Relaxed point defects in YScMg14 (Cm)

Each is one defect in a periodic cell, named by the atoms that it adds and removes. Nearby atoms may have rearranged, and its site needn't be the most stable one. Unless it was free, the lattice is the bulk crystal's, which may come from another functional.

One interstitial H atom (HMg56Sc4Y4, net moment 0.2 μB), relaxed in r2SCAN with the lattice free:
65
Lattice="-10.6289 -6.5017 0.015 10.6289 -6.5017 -0.015 -8.6727 26.0068 10.9077" pbc="T T T"
Mg 0.037 -9.689 0.015
Mg 0.037 -3.32 0.015
Mg 0.031 -6.504 0.075
Y 0.032 -0.003 0.059
Mg 2.745 -8.124 0.549
Mg 2.745 -4.885 0.549
Mg -7.781 -4.845 0.51
Mg 2.848 -1.662 0.495
Mg -5.027 -6.504 0.917
Mg 5.516 -3.204 0.943
Mg 5.488 -6.504 0.963
Mg -5.112 -3.302 0.958
Mg -2.489 -1.706 1.35
Mg -2.489 1.701 1.35
Mg -2.311 -8.119 1.401
Mg -2.311 -4.89 1.401
Mg 0.517 4.974 2.843
Y 0.53 -1.776 2.851
Mg -10.112 1.523 2.858
Y 0.53 1.771 2.851
Mg 3.319 -0.003 3.2
Mg -7.426 -0.003 3.322
Mg -7.339 3.17 3.297
Mg 3.29 3.327 3.282
Mg 5.965 1.604 3.607
Mg -4.664 4.892 3.622
Mg -4.742 -1.638 3.688
Mg -4.742 1.633 3.688
Y -1.984 -0.003 4.085
Mg -2.028 3.35 4.145
Mg -1.924 6.499 4.103
Mg -12.656 3.147 4.16
Mg 0.928 6.499 5.546
Mg -9.6 6.499 5.624
Mg 0.968 9.664 5.602
Mg -9.661 9.836 5.618
Mg -6.936 4.86 5.944
Mg -6.936 8.138 5.944
Mg 3.686 8.073 5.96
Mg -6.943 11.427 5.975
Mg -4.212 3.251 6.416
Sc -4.16 6.499 6.367
Mg -4.212 9.747 6.416
Mg -4.203 13.001 6.428
Mg -12.053 8.145 6.9
Mg -1.484 8.092 6.892
Mg -12.113 11.408 6.907
Mg -1.425 11.355 6.885
Mg -9.19 11.392 8.213
Mg -9.19 14.61 8.213
Mg 1.464 14.63 8.26
Mg -9.165 17.874 8.276
H -15.125 13.001 8.366
Mg -6.365 13.001 8.627
Mg -6.437 9.767 8.67
Mg -6.437 16.235 8.67
Sc -6.46 19.503 8.681
Mg -3.655 11.402 9.127
Mg -3.655 14.599 9.127
Sc -14.332 14.664 9.178
Sc -3.703 17.839 9.163
Mg -11.66 13.001 9.553
Mg -11.542 16.252 9.572
Mg -0.913 16.251 9.557
Mg -11.519 19.503 9.59
